Relaxed structures: Fm-3m LiF(100) on F-43m CdS(100)

9 cells of LiF(100) on 4 of CdS(100), with [01-1] along [01-1]; the film is strained by −1.5% and −1.5% in the plane and +1.2% along its normal. The learned potential PET-MAD placed the film on the substrate, for up to three pairs of terminations. DFT then relaxed up to 6 Å on each side of the interface, with the rest of the substrate held and the rest of the film rigid, and the same atoms of each slab alone.

The interface (32 Cd, 81 F, 81 Li and 32 S atoms), relaxed in r2SCAN+rVV10:
226
Lattice="0 8.2902 0 -8.2902 0 0 0 0 53.76" pbc="T T F"
Cd -4.143 4.137 6.966
Cd -8.288 8.282 6.966
S -6.468 4.144 7.17
S -1.817 4.143 7.167
S -5.963 8.288 7.167
S -2.323 8.289 7.17
Cd -6.217 2.069 8.657
Cd -2.072 2.071 8.66
Cd -6.217 6.216 8.66
Cd -2.072 6.214 8.657
S -4.145 2.085 10.142
S 0.001 2.061 10.142
S -4.144 6.206 10.142
S 0 6.23 10.142
Cd -4.145 0 11.592
Cd 0 0 11.592
Cd -4.145 4.145 11.592
Cd 0 4.145 11.592
S -6.218 0 13.058
S -2.072 0 13.058
S -6.218 4.145 13.058
S -2.072 4.145 13.058
Cd -6.218 2.072 14.523
Cd -2.072 2.072 14.523
Cd -6.218 6.218 14.523
Cd -2.072 6.218 14.523
S -4.145 2.072 15.989
S 0 2.072 15.989
S -4.145 6.218 15.989
S 0 6.218 15.989
Cd -4.145 0 17.454
Cd 0 0 17.454
Cd -4.145 4.145 17.454
Cd 0 4.145 17.454
S -6.218 0 18.92
S -2.072 0 18.92
S -6.218 4.145 18.92
S -2.072 4.145 18.92
Cd -6.218 2.072 20.385
Cd -2.072 2.072 20.385
Cd -6.218 6.218 20.385
Cd -2.072 6.218 20.385
S -4.145 2.072 21.851
S 0 2.072 21.851
S -4.145 6.218 21.851
S 0 6.218 21.851
Cd -4.145 0 23.316
Cd 0 0 23.316
Cd -4.145 4.145 23.316
Cd 0 4.145 23.316
S -6.229 4.176 24.773
S -2.062 4.172 24.778
S -6.203 8.287 24.768
S -2.088 8.283 24.77
Cd -6.204 2.082 26.205
Cd -2.09 2.076 26.211
Cd -6.207 6.236 26.269
Cd -2.099 6.234 26.276
S -8.287 1.739 27.668
S -4.149 2.449 27.696
S -0.003 6.395 27.748
S -4.156 6.096 27.794
Cd -0.007 4.059 28.067
Cd -4.162 0.142 28.201
F -5.574 0.592 30.478
F -2.874 0.592 30.489
F -0.082 3.471 30.545
Li -4.225 4.808 30.525
Li -6.992 1.991 30.613
Li -1.464 1.998 30.631
Li -4.227 2.1 30.597
F -0.085 0.63 30.739
F -5.639 3.42 30.664
F -2.817 3.42 30.679
Li -7.022 7.522 30.674
Li -1.436 7.524 30.707
Li -6.961 4.83 30.837
Li -1.495 4.828 30.832
F -5.624 6.167 30.761
F -2.833 6.17 30.773
F -0.086 6.152 30.833
Li -4.233 7.458 30.862
Li -0.081 0.642 32.68
Li -5.619 0.653 32.729
Li -2.843 0.654 32.725
F -6.985 2.026 32.668
F -4.23 2.003 32.653
F -1.47 2.026 32.671
Li -5.595 3.401 32.665
Li -2.865 3.404 32.669
Li -0.084 3.39 32.736
F -4.231 4.78 32.733
Li -5.612 6.154 32.731
Li -2.85 6.152 32.733
Li -0.084 6.187 32.746
F -6.973 7.567 32.729
F -4.231 7.571 32.734
F -1.485 7.568 32.732
F -6.996 4.768 32.75
F -1.46 4.768 32.752
F -5.609 0.652 34.726
F -2.851 0.651 34.725
F -0.084 0.651 34.721
Li -6.991 2.026 34.729
Li -4.231 2.03 34.731
Li -1.469 2.025 34.727
F -5.61 3.395 34.724
F -2.85 3.396 34.724
F -0.084 3.396 34.728
Li -6.989 4.782 34.732
Li -4.232 4.78 34.719
Li -1.472 4.782 34.732
F -5.611 6.171 34.734
F -2.849 6.171 34.734
F -0.084 6.173 34.733
Li -6.994 7.556 34.729
Li -4.231 7.552 34.737
Li -1.468 7.557 34.728
Li -5.612 0.644 36.739
Li -2.849 0.644 36.739
Li -0.085 0.644 36.739
F -6.994 2.026 36.739
F -4.231 2.026 36.739
F -1.467 2.026 36.739
Li -5.612 3.408 36.739
Li -2.849 3.408 36.739
Li -0.085 3.408 36.739
F -6.994 4.79 36.739
F -4.231 4.79 36.739
F -1.467 4.79 36.739
Li -5.612 6.171 36.739
Li -2.849 6.171 36.739
Li -0.085 6.171 36.739
F -6.994 7.553 36.739
F -4.231 7.553 36.739
F -1.467 7.553 36.739
F -5.612 0.644 38.747
F -2.849 0.644 38.747
F -0.085 0.644 38.747
Li -6.994 2.026 38.747
Li -4.231 2.026 38.747
Li -1.467 2.026 38.747
F -5.612 3.408 38.747
F -2.849 3.408 38.747
F -0.085 3.408 38.747
Li -6.994 4.79 38.747
Li -4.231 4.79 38.747
Li -1.467 4.79 38.747
F -5.612 6.171 38.747
F -2.849 6.171 38.747
F -0.085 6.171 38.747
Li -6.994 7.553 38.747
Li -4.231 7.553 38.747
Li -1.467 7.553 38.747
Li -5.612 0.644 40.754
Li -2.849 0.644 40.754
Li -0.085 0.644 40.754
F -6.994 2.026 40.754
F -4.231 2.026 40.754
F -1.467 2.026 40.754
Li -5.612 3.408 40.754
Li -2.849 3.408 40.754
Li -0.085 3.408 40.754
F -6.994 4.79 40.754
F -4.231 4.79 40.754
F -1.467 4.79 40.754
Li -5.612 6.171 40.754
Li -2.849 6.171 40.754
Li -0.085 6.171 40.754
F -6.994 7.553 40.754
F -4.231 7.553 40.754
F -1.467 7.553 40.754
F -5.612 0.644 42.762
F -2.849 0.644 42.762
F -0.085 0.644 42.762
Li -6.994 2.026 42.762
Li -4.231 2.026 42.762
Li -1.467 2.026 42.762
F -5.612 3.408 42.762
F -2.849 3.408 42.762
F -0.085 3.408 42.762
Li -6.994 4.79 42.762
Li -4.231 4.79 42.762
Li -1.467 4.79 42.762
F -5.612 6.171 42.762
F -2.849 6.171 42.762
F -0.085 6.171 42.762
Li -6.994 7.553 42.762
Li -4.231 7.553 42.762
Li -1.467 7.553 42.762
Li -5.609 0.645 44.782
Li -2.845 0.645 44.782
Li -0.082 0.645 44.782
F -6.991 2.026 44.773
F -4.228 2.026 44.773
F -1.464 2.026 44.773
Li -5.609 3.409 44.782
Li -2.845 3.409 44.782
Li -0.082 3.409 44.782
F -6.991 4.789 44.773
F -4.228 4.789 44.773
F -1.464 4.789 44.773
Li -5.609 6.172 44.782
Li -2.845 6.172 44.782
Li -0.082 6.172 44.782
F -6.991 7.553 44.773
F -4.228 7.553 44.773
F -1.464 7.553 44.773
Li -6.992 2.024 46.736
Li -4.228 2.024 46.736
Li -1.465 2.024 46.736
Li -6.992 4.787 46.736
Li -4.228 4.787 46.736
Li -1.465 4.787 46.736
Li -6.992 7.551 46.736
Li -4.228 7.551 46.736
Li -1.465 7.551 46.736
F -5.607 0.644 46.818
F -2.844 0.644 46.818
F -0.081 0.644 46.818
F -5.607 3.407 46.818
F -2.844 3.407 46.818
F -0.081 3.407 46.818
F -5.607 6.171 46.818
F -2.844 6.171 46.818
F -0.081 6.171 46.818

The strained slab of Fm-3m LiF(100) alone (81 F and 81 Li atoms), relaxed in r2SCAN+rVV10:
162
Lattice="0 8.2902 0 -8.2902 0 0 0 0 30.24" pbc="T T F"
F -5.612 0.651 7.063
F -2.849 0.65 7.063
F -0.086 0.65 7.063
Li -6.995 2.031 7.122
Li -4.232 2.031 7.122
Li -1.468 2.031 7.122
F -5.612 3.414 7.063
F -2.849 3.414 7.063
F -0.086 3.413 7.063
Li -6.995 4.794 7.122
Li -4.231 4.794 7.123
Li -1.468 4.795 7.122
F -5.613 6.178 7.063
F -2.849 6.177 7.063
F -0.086 6.177 7.062
Li -6.995 7.557 7.121
Li -4.231 7.558 7.122
Li -1.467 7.557 7.123
Li -0.086 0.65 9.082
Li -5.614 0.65 9.082
Li -2.85 0.651 9.081
F -6.995 2.033 9.094
F -4.231 2.033 9.094
F -1.468 2.033 9.094
Li -5.614 3.414 9.084
Li -2.85 3.414 9.083
Li -0.087 3.414 9.083
F -6.995 4.796 9.095
F -4.231 4.796 9.094
F -1.468 4.796 9.095
Li -5.614 6.178 9.082
Li -2.851 6.178 9.084
Li -0.087 6.177 9.087
F -6.995 7.559 9.095
F -4.231 7.56 9.094
F -1.468 7.559 9.094
F -5.614 0.652 11.103
F -2.85 0.652 11.104
F -0.087 0.652 11.104
Li -6.996 2.033 11.103
Li -4.233 2.033 11.102
Li -1.47 2.033 11.104
F -5.614 3.415 11.103
F -2.85 3.415 11.103
F -0.087 3.415 11.104
Li -6.997 4.796 11.103
Li -4.233 4.796 11.103
Li -1.47 4.796 11.103
F -5.614 6.179 11.104
F -2.85 6.178 11.103
F -0.087 6.178 11.103
Li -6.996 7.56 11.103
Li -4.233 7.56 11.103
Li -1.47 7.562 11.103
Li -5.615 0.652 13.113
Li -2.852 0.652 13.113
Li -0.088 0.652 13.113
F -6.997 2.034 13.113
F -4.233 2.034 13.113
F -1.47 2.034 13.113
Li -5.615 3.416 13.113
Li -2.852 3.416 13.113
Li -0.088 3.416 13.113
F -6.997 4.798 13.113
F -4.233 4.798 13.113
F -1.47 4.798 13.113
Li -5.615 6.179 13.113
Li -2.852 6.179 13.113
Li -0.088 6.179 13.113
F -6.997 7.561 13.113
F -4.233 7.561 13.113
F -1.47 7.561 13.113
F -5.615 0.652 15.121
F -2.852 0.652 15.121
F -0.088 0.652 15.121
Li -6.997 2.034 15.121
Li -4.233 2.034 15.121
Li -1.47 2.034 15.121
F -5.615 3.416 15.121
F -2.852 3.416 15.121
F -0.088 3.416 15.121
Li -6.997 4.798 15.121
Li -4.233 4.798 15.121
Li -1.47 4.798 15.121
F -5.615 6.179 15.121
F -2.852 6.179 15.121
F -0.088 6.179 15.121
Li -6.997 7.561 15.121
Li -4.233 7.561 15.121
Li -1.47 7.561 15.121
Li -5.615 0.652 17.129
Li -2.852 0.652 17.129
Li -0.088 0.652 17.129
F -6.997 2.034 17.129
F -4.233 2.034 17.129
F -1.47 2.034 17.129
Li -5.615 3.416 17.129
Li -2.852 3.416 17.129
Li -0.088 3.416 17.129
F -6.997 4.798 17.129
F -4.233 4.798 17.129
F -1.47 4.798 17.129
Li -5.615 6.179 17.129
Li -2.852 6.179 17.129
Li -0.088 6.179 17.129
F -6.997 7.561 17.129
F -4.233 7.561 17.129
F -1.47 7.561 17.129
F -5.615 0.652 19.136
F -2.852 0.652 19.136
F -0.088 0.652 19.136
Li -6.997 2.034 19.136
Li -4.233 2.034 19.136
Li -1.47 2.034 19.136
F -5.615 3.416 19.136
F -2.852 3.416 19.136
F -0.088 3.416 19.136
Li -6.997 4.798 19.136
Li -4.233 4.798 19.136
Li -1.47 4.798 19.136
F -5.615 6.179 19.136
F -2.852 6.179 19.136
F -0.088 6.179 19.136
Li -6.997 7.561 19.136
Li -4.233 7.561 19.136
Li -1.47 7.561 19.136
F -6.994 2.034 21.147
F -4.231 2.034 21.147
F -1.467 2.034 21.147
F -6.994 4.797 21.147
F -4.231 4.797 21.147
F -1.467 4.797 21.147
F -6.994 7.561 21.147
F -4.231 7.561 21.147
F -1.467 7.561 21.147
Li -5.612 0.653 21.156
Li -2.848 0.653 21.156
Li -0.085 0.653 21.156
Li -5.612 3.417 21.156
Li -2.848 3.417 21.156
Li -0.085 3.417 21.156
Li -5.612 6.18 21.156
Li -2.848 6.18 21.156
Li -0.085 6.18 21.156
Li -6.995 2.032 23.11
Li -4.231 2.032 23.11
Li -1.468 2.032 23.11
Li -6.995 4.796 23.11
Li -4.231 4.796 23.11
Li -1.468 4.796 23.11
Li -6.995 7.559 23.11
Li -4.231 7.559 23.11
Li -1.468 7.559 23.11
F -5.61 0.652 23.192
F -2.847 0.652 23.192
F -0.084 0.652 23.192
F -5.61 3.416 23.192
F -2.847 3.416 23.192
F -0.084 3.416 23.192
F -5.61 6.179 23.192
F -2.847 6.179 23.192
F -0.084 6.179 23.192

The interface (32 Cd, 81 F, 81 Li and 32 S atoms), relaxed in r2SCAN+rVV10:
226
Lattice="0 8.2902 0 -8.2902 0 0 0 0 56" pbc="T T F"
S -6.318 4.136 6.834
S -2.173 8.281 6.834
Cd -2.044 1.603 8.58
Cd -6.193 2.537 8.592
Cd -6.189 5.748 8.58
Cd -2.048 6.682 8.592
S -8.282 2.068 9.995
S -4.129 2.076 9.992
S -8.274 6.221 9.992
S -4.137 6.213 9.995
Cd -4.167 0.001 11.463
Cd -4.126 4.144 11.469
Cd -0.021 4.146 11.463
Cd -8.271 8.289 11.469
S -6.218 0 12.922
S -2.072 0 12.922
S -6.218 4.145 12.922
S -2.072 4.145 12.922
Cd -6.218 2.072 14.387
Cd -2.072 2.072 14.387
Cd -6.218 6.218 14.387
Cd -2.072 6.218 14.387
S -4.145 2.072 15.853
S 0 2.072 15.853
S -4.145 6.218 15.853
S 0 6.218 15.853
Cd -4.145 0 17.318
Cd 0 0 17.318
Cd -4.145 4.145 17.318
Cd 0 4.145 17.318
S -6.218 0 18.784
S -2.072 0 18.784
S -6.218 4.145 18.784
S -2.072 4.145 18.784
Cd -6.218 2.072 20.249
Cd -2.072 2.072 20.249
Cd -6.218 6.218 20.249
Cd -2.072 6.218 20.249
S -4.145 2.072 21.715
S 0 2.072 21.715
S -4.145 6.218 21.715
S 0 6.218 21.715
Cd -4.145 0 23.18
Cd 0 0 23.18
Cd -4.145 4.145 23.18
Cd 0 4.145 23.18
S -6.218 0 24.646
S -2.072 0 24.646
S -6.218 4.145 24.646
S -2.072 4.145 24.646
Cd -6.309 2.115 26.102
Cd -2.129 2.066 26.056
Cd -6.205 6.193 26.116
Cd -1.992 6.253 26.112
S -0.099 1.884 27.499
S -8.256 5.756 27.506
S -4.167 2.285 27.57
S -4.106 6.339 27.678
Cd -8.02 7.893 28.543
Cd -4.763 0.197 28.815
Cd -3.115 4.226 28.827
Cd -8.123 2.616 30.051
S -6.65 0.594 30.372
S -1.422 4.345 30.496
F -8.283 2.336 32.89
Li -1.438 3.753 33.001
F -5.539 5.103 33.048
F -2.781 7.873 33.005
Li -6.897 0.928 33.074
Li -4.162 0.961 33.143
Li -1.405 0.951 33.131
F -2.785 2.329 33.079
F -5.534 2.353 33.067
Li -4.149 3.728 33.143
F -8.276 5.107 33.131
Li -6.922 6.491 33.126
Li -1.395 6.465 33.097
F -5.516 7.851 33.139
F -0.028 7.862 33.082
Li -6.91 3.74 33.17
F -2.813 5.13 33.162
Li -4.159 6.487 33.163
F -6.931 0.972 35.082
F -4.149 0.962 35.105
F -1.39 0.966 35.08
Li -5.538 2.337 35.087
Li -0.018 2.346 35.105
Li -2.771 2.353 35.077
F -6.922 3.713 35.1
F -4.166 3.721 35.112
F -1.386 3.711 35.089
Li -5.538 5.111 35.098
Li -2.769 5.103 35.097
Li -0.024 5.106 35.082
F -6.918 6.487 35.114
F -4.157 6.494 35.125
F -1.399 6.5 35.107
Li -5.543 7.87 35.1
Li -2.774 7.867 35.094
Li -0.011 7.865 35.075
Li -6.923 0.962 37.105
Li -4.156 0.965 37.106
Li -1.396 0.961 37.106
F -5.541 2.341 37.107
F -2.773 2.344 37.106
F -0.013 2.342 37.106
Li -6.921 3.726 37.107
Li -4.159 3.723 37.105
Li -1.396 3.725 37.104
F -5.541 5.106 37.11
F -2.774 5.106 37.109
F -0.014 5.105 37.107
Li -6.925 6.489 37.105
Li -4.158 6.49 37.108
Li -1.394 6.491 37.105
F -5.541 7.875 37.109
F -2.773 7.875 37.11
F -0.013 7.875 37.105
F -6.921 0.963 39.118
F -4.158 0.963 39.118
F -1.395 0.963 39.118
Li -5.54 2.345 39.118
Li -2.776 2.345 39.118
Li -0.013 2.345 39.118
F -6.921 3.727 39.118
F -4.158 3.727 39.118
F -1.395 3.727 39.118
Li -5.54 5.108 39.118
Li -2.776 5.108 39.118
Li -0.013 5.108 39.118
F -6.921 6.49 39.118
F -4.158 6.49 39.118
F -1.395 6.49 39.118
Li -5.54 7.872 39.118
Li -2.776 7.872 39.118
Li -0.013 7.872 39.118
Li -6.921 0.963 41.126
Li -4.158 0.963 41.126
Li -1.395 0.963 41.126
F -5.54 2.345 41.126
F -2.776 2.345 41.126
F -0.013 2.345 41.126
Li -6.921 3.727 41.126
Li -4.158 3.727 41.126
Li -1.395 3.727 41.126
F -5.54 5.108 41.126
F -2.776 5.108 41.126
F -0.013 5.108 41.126
Li -6.921 6.49 41.126
Li -4.158 6.49 41.126
Li -1.395 6.49 41.126
F -5.54 7.872 41.126
F -2.776 7.872 41.126
F -0.013 7.872 41.126
F -6.921 0.963 43.133
F -4.158 0.963 43.133
F -1.395 0.963 43.133
Li -5.54 2.345 43.133
Li -2.776 2.345 43.133
Li -0.013 2.345 43.133
F -6.921 3.727 43.133
F -4.158 3.727 43.133
F -1.395 3.727 43.133
Li -5.54 5.108 43.133
Li -2.776 5.108 43.133
Li -0.013 5.108 43.133
F -6.921 6.49 43.133
F -4.158 6.49 43.133
F -1.395 6.49 43.133
Li -5.54 7.872 43.133
Li -2.776 7.872 43.133
Li -0.013 7.872 43.133
Li -6.921 0.963 45.141
Li -4.158 0.963 45.141
Li -1.395 0.963 45.141
F -5.54 2.345 45.141
F -2.776 2.345 45.141
F -0.013 2.345 45.141
Li -6.921 3.727 45.141
Li -4.158 3.727 45.141
Li -1.395 3.727 45.141
F -5.54 5.108 45.141
F -2.776 5.108 45.141
F -0.013 5.108 45.141
Li -6.921 6.49 45.141
Li -4.158 6.49 45.141
Li -1.395 6.49 45.141
F -5.54 7.872 45.141
F -2.776 7.872 45.141
F -0.013 7.872 45.141
F -6.918 0.963 47.152
F -4.155 0.963 47.152
F -1.392 0.963 47.152
Li -5.536 2.346 47.161
Li -2.773 2.346 47.161
Li -0.009 2.346 47.161
F -6.918 3.726 47.152
F -4.155 3.726 47.152
F -1.392 3.726 47.152
Li -5.536 5.109 47.161
Li -2.773 5.109 47.161
Li -0.009 5.109 47.161
F -6.918 6.489 47.152
F -4.155 6.489 47.152
F -1.392 6.489 47.152
Li -5.536 7.872 47.161
Li -2.773 7.872 47.161
Li -0.009 7.872 47.161
Li -6.919 0.961 49.114
Li -4.156 0.961 49.114
Li -1.392 0.961 49.114
Li -6.919 3.724 49.114
Li -4.156 3.724 49.114
Li -1.392 3.724 49.114
Li -6.919 6.488 49.114
Li -4.156 6.488 49.114
Li -1.392 6.488 49.114
F -5.535 2.344 49.197
F -2.772 2.344 49.197
F -0.008 2.344 49.197
F -5.535 5.108 49.197
F -2.772 5.108 49.197
F -0.008 5.108 49.197
F -5.535 7.871 49.197
F -2.772 7.871 49.197
F -0.008 7.871 49.197
